Relaxed structures: Mo3PtB4

A uniaxial stress strained Mo3PtB4 along [100]. Positive strain is tensile. Indices refer to the conventional cell of the ordered crystal (Pmmm). The atoms and the rest of the lattice relaxed, so that the only stress is the imposed one.

Mo3PtB4 (Pmmm), relaxed in OFR2 (VASP):
{"group": "Pmmm", "cell": {"a": 3.069, "b": 3.185, "c": 8.472}, "sites": [["B", "2r", 0, 0.5, 0.2223], ["B", "2t", 0.5, 0.5, 0.1073], ["Mo", "1a", 0, 0, 0], ["Mo", "2s", 0.5, 0, 0.2965], ["Pt", "1g", 0, 0.5, 0.5]]}

Mo3PtB4 (Pmmm), +0.5% uniaxial strain along [100], relaxed in r2SCAN (VASP):
{"group": "Pmmm", "cell": {"a": 3.084, "b": 3.189, "c": 8.487}, "sites": [["B", "2r", 0, 0.5, 0.2214], ["B", "2t", 0.5, 0.5, 0.1072], ["Mo", "1a", 0, 0, 0], ["Mo", "2s", 0.5, 0, 0.2958], ["Pt", "1g", 0, 0.5, 0.5]]}

Mo3PtB4 (Pmmm), +0.5% uniaxial strain along [100], relaxed in PBEsol (GPAW):
{"group": "Pmmm", "cell": {"a": 3.07, "b": 3.171, "c": 8.439}, "sites": [["B", "2r", 0, 0.5, 0.2212], ["B", "2t", 0.5, 0.5, 0.1072], ["Mo", "1a", 0, 0, 0], ["Mo", "2s", 0.5, 0, 0.2968], ["Pt", "1g", 0, 0.5, 0.5]]}

Mo3PtB4 (Pmmm), +1% uniaxial strain along [100], relaxed in r2SCAN (VASP):
{"group": "Pmmm", "cell": {"a": 3.099, "b": 3.187, "c": 8.463}, "sites": [["B", "2r", 0, 0.5, 0.2219], ["B", "2t", 0.5, 0.5, 0.1074], ["Mo", "1a", 0, 0, 0], ["Mo", "2s", 0.5, 0, 0.2962], ["Pt", "1g", 0, 0.5, 0.5]]}

Mo3PtB4 (Pmmm), +1% uniaxial strain along [100], relaxed in PBEsol (GPAW):
{"group": "Pmmm", "cell": {"a": 3.085, "b": 3.17, "c": 8.413}, "sites": [["B", "2r", 0, 0.5, 0.2217], ["B", "2t", 0.5, 0.5, 0.1074], ["Mo", "1a", 0, 0, 0], ["Mo", "2s", 0.5, 0, 0.2972], ["Pt", "1g", 0, 0.5, 0.5]]}

Mo3PtB4 (Pmmm), +1.5% uniaxial strain along [100], relaxed in r2SCAN (VASP):
{"group": "Pmmm", "cell": {"a": 3.114, "b": 3.185, "c": 8.439}, "sites": [["B", "2r", 0, 0.5, 0.2223], ["B", "2t", 0.5, 0.5, 0.1075], ["Mo", "1a", 0, 0, 0], ["Mo", "2s", 0.5, 0, 0.2967], ["Pt", "1g", 0, 0.5, 0.5]]}

Mo3PtB4 (Pmmm), +1.5% uniaxial strain along [100], relaxed in PBEsol (GPAW):
{"group": "Pmmm", "cell": {"a": 3.1, "b": 3.168, "c": 8.389}, "sites": [["B", "2r", 0, 0.5, 0.222], ["B", "2t", 0.5, 0.5, 0.1075], ["Mo", "1a", 0, 0, 0], ["Mo", "2s", 0.5, 0, 0.2977], ["Pt", "1g", 0, 0.5, 0.5]]}

Mo3PtB4 (Pmmm), +1.5% uniaxial strain along [100], relaxed in OFR2 (VASP):
{"group": "Pmmm", "cell": {"a": 3.115, "b": 3.178, "c": 8.4}, "sites": [["B", "2r", 0, 0.5, 0.2234], ["B", "2t", 0.5, 0.5, 0.1077], ["Mo", "1a", 0, 0, 0], ["Mo", "2s", 0.5, 0, 0.298], ["Pt", "1g", 0, 0.5, 0.5]]}

Mo3PtB4 (Pmmm), +1.5% uniaxial strain along [100], other dimensions held, relaxed in r2SCAN (VASP):
{"group": "Pmmm", "cell": {"a": 3.114, "b": 3.191, "c": 8.512}, "sites": [["B", "2r", 0, 0.5, 0.2217], ["B", "2t", 0.5, 0.5, 0.1073], ["Mo", "1a", 0, 0, 0], ["Mo", "2s", 0.5, 0, 0.2955], ["Pt", "1g", 0, 0.5, 0.5]]}

Mo3PtB4 (Pmmm), +1.5% uniaxial strain along [100], other dimensions held, relaxed in PBEsol (GPAW):
{"group": "Pmmm", "cell": {"a": 3.1, "b": 3.174, "c": 8.461}, "sites": [["B", "2r", 0, 0.5, 0.2215], ["B", "2t", 0.5, 0.5, 0.1073], ["Mo", "1a", 0, 0, 0], ["Mo", "2s", 0.5, 0, 0.2966], ["Pt", "1g", 0, 0.5, 0.5]]}
